Relaxed surfaces of In2Cd3Pd2 (Ibam)

Miller indices refer to the conventional cell with roughly a = 7.2 Å, b = 13.2 Å, c = 5.9 Å. A slab's termination, or an adsorbate's site, needn't be the most stable one. Unless it was free, the lattice is the bulk crystal's, which may come from another functional.

A (110) slab (12 Cd, 8 In and 8 Pd atoms), relaxed in r2SCAN:
28
Lattice="5.8941 0 0 2.947 7.4915 0 0 0 25.9001" pbc="T T F"
In 5.894 0.329 7.211
Pd 2.947 0.561 7.649
In 5.894 5.389 7.944
Cd 1.517 2.857 8.397
Cd 4.377 2.857 8.397
Pd 2.947 5.347 8.652
Cd 4.421 7.445 9.923
Cd 7.367 7.445 9.923
Pd 5.894 2.223 10.792
Cd 4.411 4.727 11.071
Cd 7.378 4.727 11.071
In 2.947 2.068 11.493
Pd 5.894 6.813 12.376
In 5.894 0.015 12.579
In 5.894 3.289 13.321
Pd 2.947 3.982 13.524
In 2.947 1.236 14.407
Cd 4.431 6.069 14.829
Cd 7.358 6.069 14.829
Pd 5.894 1.081 15.108
Cd 1.474 3.351 15.977
Cd 4.42 3.351 15.977
Pd 5.894 5.449 17.248
Cd 1.517 0.447 17.503
Cd 4.377 0.447 17.503
In 2.947 5.406 17.956
Pd 2.947 2.744 18.251
In 5.894 2.975 18.689

A (110) slab with H added as an adsorbate (24 Cd, 1 H, 16 In and 16 Pd atoms), relaxed in r2SCAN with the first 28 atoms held:
57
Lattice="2.947 7.4915 0 -8.8411 7.4915 0 0 0 25.9001" pbc="T T F"
In 0 0.329 5.961
In -2.947 7.821 5.961
Pd -5.894 8.052 6.399
Pd 0 8.052 6.399
In -5.894 5.389 6.694
In 0 5.389 6.694
Cd -1.517 2.857 7.147
Cd -7.324 10.349 7.147
Cd -4.464 10.349 7.147
Cd -1.43 10.349 7.147
Pd -2.947 5.347 7.402
Pd -5.894 12.839 7.402
Cd -7.367 7.445 8.673
Cd -4.421 7.445 8.673
Cd -1.473 7.445 8.673
Cd 1.473 7.445 8.673
Pd 0 2.223 9.542
Pd -2.947 9.714 9.542
Cd -4.411 4.727 9.821
Cd -1.483 4.727 9.821
Cd 1.483 4.727 9.821
Cd -4.431 12.218 9.821
In -5.894 9.56 10.243
In 0 9.56 10.243
Pd -5.894 6.813 11.126
Pd 0 6.813 11.126
In 0 0.015 11.329
In -2.947 7.506 11.329
In 0.004 3.272 12.042
In -2.952 10.797 12.087
Pd -3.016 3.986 12.275
Pd -5.87 11.498 12.266
In -0.081 8.736 13.146
In -5.879 8.731 13.155
Cd -4.459 6.026 13.621
Cd -1.488 6.077 13.561
Cd 1.446 6.081 13.562
Cd -4.403 13.541 13.62
Pd 0.024 1.066 13.848
Pd -2.979 8.57 13.854
Cd -1.479 3.336 14.626
Cd -7.387 10.857 14.666
Cd -4.444 10.847 14.754
Cd -1.494 10.765 14.849
Pd -0.089 5.426 15.983
Pd -5.815 5.392 16.119
Cd 1.412 7.847 16.167
Cd -4.498 7.92 16.232
Cd -7.377 7.774 16.254
Cd -1.437 8.035 16.362
In -2.901 5.406 16.654
In -6.025 12.785 16.794
Pd -2.697 2.729 16.971
Pd -6.059 10.117 16.964
In 0.033 2.893 17.416
In -3.231 10.397 17.571
H -2.915 12.393 17.737

A (110) slab with H added as an adsorbate (24 Cd, 1 H, 16 In and 16 Pd atoms), relaxed in r2SCAN with the first 28 atoms held:
57
Lattice="2.947 7.4915 0 -8.8411 7.4915 0 0 0 25.9001" pbc="T T F"
In 0 0.329 5.961
In -2.947 7.821 5.961
Pd -5.894 8.052 6.399
Pd 0 8.052 6.399
In -5.894 5.389 6.694
In 0 5.389 6.694
Cd -1.517 2.857 7.147
Cd -7.324 10.349 7.147
Cd -4.464 10.349 7.147
Cd -1.43 10.349 7.147
Pd -2.947 5.347 7.402
Pd -5.894 12.839 7.402
Cd -7.367 7.445 8.673
Cd -4.421 7.445 8.673
Cd -1.473 7.445 8.673
Cd 1.473 7.445 8.673
Pd 0 2.223 9.542
Pd -2.947 9.714 9.542
Cd -4.411 4.727 9.821
Cd -1.483 4.727 9.821
Cd 1.483 4.727 9.821
Cd -4.431 12.218 9.821
In -5.894 9.56 10.243
In 0 9.56 10.243
Pd -5.894 6.813 11.126
Pd 0 6.813 11.126
In 0 0.015 11.329
In -2.947 7.506 11.329
In -0.001 3.246 12.045
In -3.054 10.784 12.107
Pd -2.945 3.975 12.236
Pd -5.873 11.474 12.276
In -0.084 8.721 13.129
In -5.873 8.739 13.196
Cd -4.418 6.055 13.521
Cd -1.472 6.049 13.55
Cd 1.471 6.123 13.555
Cd -4.382 13.475 13.6
Pd 0.118 1.055 13.884
Pd -3.001 8.589 13.863
Cd -7.392 10.918 14.633
Cd -1.473 3.283 14.652
Cd -1.467 10.803 14.686
Cd -4.443 10.825 15.021
Pd -5.676 5.437 15.987
Pd -0.099 5.449 15.964
Cd 1.412 7.915 16.164
Cd -7.378 7.633 16.274
Cd -4.488 8.034 16.267
Cd -1.449 7.977 16.271
In -2.936 5.433 16.629
In -6.124 12.786 16.824
Pd -2.838 2.742 16.988
Pd -6.377 10.083 17.011
In -0.186 3.083 17.517
In -2.635 10.577 17.546
H -7.33 9.163 17.998

A (110) slab with H added as an adsorbate (24 Cd, 1 H, 16 In and 16 Pd atoms), relaxed in r2SCAN with the first 28 atoms held:
57
Lattice="2.947 7.4915 0 -8.8411 7.4915 0 0 0 25.9001" pbc="T T F"
In 0 0.329 5.961
In -2.947 7.821 5.961
Pd -5.894 8.052 6.399
Pd 0 8.052 6.399
In -5.894 5.389 6.694
In 0 5.389 6.694
Cd -1.517 2.857 7.147
Cd -7.324 10.349 7.147
Cd -4.464 10.349 7.147
Cd -1.43 10.349 7.147
Pd -2.947 5.347 7.402
Pd -5.894 12.839 7.402
Cd -7.367 7.445 8.673
Cd -4.421 7.445 8.673
Cd -1.473 7.445 8.673
Cd 1.473 7.445 8.673
Pd 0 2.223 9.542
Pd -2.947 9.714 9.542
Cd -4.411 4.727 9.821
Cd -1.483 4.727 9.821
Cd 1.483 4.727 9.821
Cd -4.431 12.218 9.821
In -5.894 9.56 10.243
In 0 9.56 10.243
Pd -5.894 6.813 11.126
Pd 0 6.813 11.126
In 0 0.015 11.329
In -2.947 7.506 11.329
In -0.036 3.298 12.071
In -2.902 10.736 12.074
Pd -2.961 3.97 12.299
Pd -5.903 11.458 12.258
In -5.887 8.719 13.152
In -0.039 8.736 13.179
Cd 1.455 6.059 13.526
Cd -1.47 6.048 13.603
Cd -4.444 6.06 13.589
Cd -4.43 13.567 13.552
Pd -0.043 1.092 13.838
Pd -2.95 8.543 13.89
Cd -7.346 10.811 14.706
Cd -4.398 10.843 14.677
Cd -1.463 3.353 14.77
Cd -1.455 10.899 14.788
Pd 0.159 5.449 15.995
Pd -6.065 5.477 16.023
Cd -1.431 7.898 16.239
Cd -7.325 8.019 16.224
Cd 1.443 7.967 16.242
Cd -4.416 7.853 16.276
In -5.891 12.91 16.659
Pd -2.985 2.685 17.031
Pd -5.778 10.236 16.978
In -2.497 5.286 17.071
H -4.978 6.024 17.165
In -2.911 10.469 17.446
In 0.105 2.967 17.462

A (110) slab with CO added as an adsorbate (1 C, 24 Cd, 16 In, 1 O and 16 Pd atoms), relaxed in r2SCAN with the first 28 atoms held:
58
Lattice="2.947 7.4915 0 -8.8411 7.4915 0 0 0 25.9001" pbc="T T F"
In 0 0.329 5.961
In -2.947 7.821 5.961
Pd -5.894 8.052 6.399
Pd 0 8.052 6.399
In -5.894 5.389 6.694
In 0 5.389 6.694
Cd -1.517 2.857 7.147
Cd -7.324 10.349 7.147
Cd -4.464 10.349 7.147
Cd -1.43 10.349 7.147
Pd -2.947 5.347 7.402
Pd -5.894 12.839 7.402
Cd -7.367 7.445 8.673
Cd -4.421 7.445 8.673
Cd -1.473 7.445 8.673
Cd 1.473 7.445 8.673
Pd 0 2.223 9.542
Pd -2.947 9.714 9.542
Cd -4.411 4.727 9.821
Cd -1.483 4.727 9.821
Cd 1.483 4.727 9.821
Cd -4.431 12.218 9.821
In -5.894 9.56 10.243
In 0 9.56 10.243
Pd -5.894 6.813 11.126
Pd 0 6.813 11.126
In 0 0.015 11.329
In -2.947 7.506 11.329
In 0.071 3.279 12.074
In -3.038 10.789 12.09
Pd -2.969 4.016 12.231
Pd -5.89 11.433 12.323
In -0.03 8.737 13.136
In -5.899 8.727 13.166
Cd 1.452 6.036 13.569
Cd -4.437 6.096 13.57
Cd -1.479 6.091 13.555
Cd -4.416 13.515 13.585
Pd -0.011 1.071 13.842
Pd -2.975 8.606 13.859
Cd -1.481 3.355 14.628
Cd -1.479 10.867 14.671
Cd -7.353 10.822 14.813
Cd -4.444 10.801 14.933
Pd -0.092 5.443 15.97
Pd -5.836 5.49 16.012
Cd -7.342 7.919 16.203
Cd 1.411 7.872 16.203
Cd -4.485 8.036 16.271
Cd -1.455 7.978 16.265
In -2.962 5.437 16.646
In -5.827 12.883 16.753
Pd -2.859 2.742 16.948
Pd -6.161 10.25 17.284
In -0.148 2.986 17.433
In -2.653 10.61 17.516
C -5.849 10.107 19.182
O -5.719 9.997 20.311

A (110) slab (24 Cd, 16 In and 16 Pd atoms), relaxed in r2SCAN with the first 28 atoms held:
56
Lattice="2.947 7.4915 0 -8.8411 7.4915 0 0 0 25.9001" pbc="T T F"
In 0 0.329 5.961
In -2.947 7.821 5.961
Pd -5.894 8.052 6.399
Pd 0 8.052 6.399
In -5.894 5.389 6.694
In 0 5.389 6.694
Cd -1.517 2.857 7.147
Cd -7.324 10.349 7.147
Cd -4.464 10.349 7.147
Cd -1.43 10.349 7.147
Pd -2.947 5.347 7.402
Pd -5.894 12.839 7.402
Cd -7.367 7.445 8.673
Cd -4.421 7.445 8.673
Cd -1.473 7.445 8.673
Cd 1.473 7.445 8.673
Pd 0 2.223 9.542
Pd -2.947 9.714 9.542
Cd -4.411 4.727 9.821
Cd -1.483 4.727 9.821
Cd 1.483 4.727 9.821
Cd -4.431 12.218 9.821
In -5.894 9.56 10.243
In 0 9.56 10.243
Pd -5.894 6.813 11.126
Pd 0 6.813 11.126
In 0 0.015 11.329
In -2.947 7.506 11.329
In -0.016 3.278 12.067
In -2.963 10.77 12.067
Pd -2.957 3.988 12.277
Pd -5.911 11.48 12.275
In -5.918 8.732 13.154
In -0.022 8.733 13.153
Cd -4.439 6.072 13.574
Cd -1.472 6.069 13.577
Cd 1.454 6.076 13.58
Cd -4.419 13.555 13.574
Pd -0.011 1.084 13.857
Pd -2.962 8.574 13.857
Cd -1.49 3.346 14.726
Cd -7.383 10.844 14.723
Cd -4.438 10.838 14.727
Cd -1.488 10.839 14.723
Pd -5.898 5.443 15.996
Pd -0.015 5.444 16.001
Cd -4.484 7.94 16.232
Cd 1.411 7.936 16.23
Cd -7.342 7.926 16.255
Cd -1.449 7.936 16.26
In -2.961 5.405 16.712
In -5.906 12.891 16.717
Pd -2.962 2.74 17
Pd -5.919 10.229 17
In -0.012 2.969 17.433
In -2.963 10.464 17.435
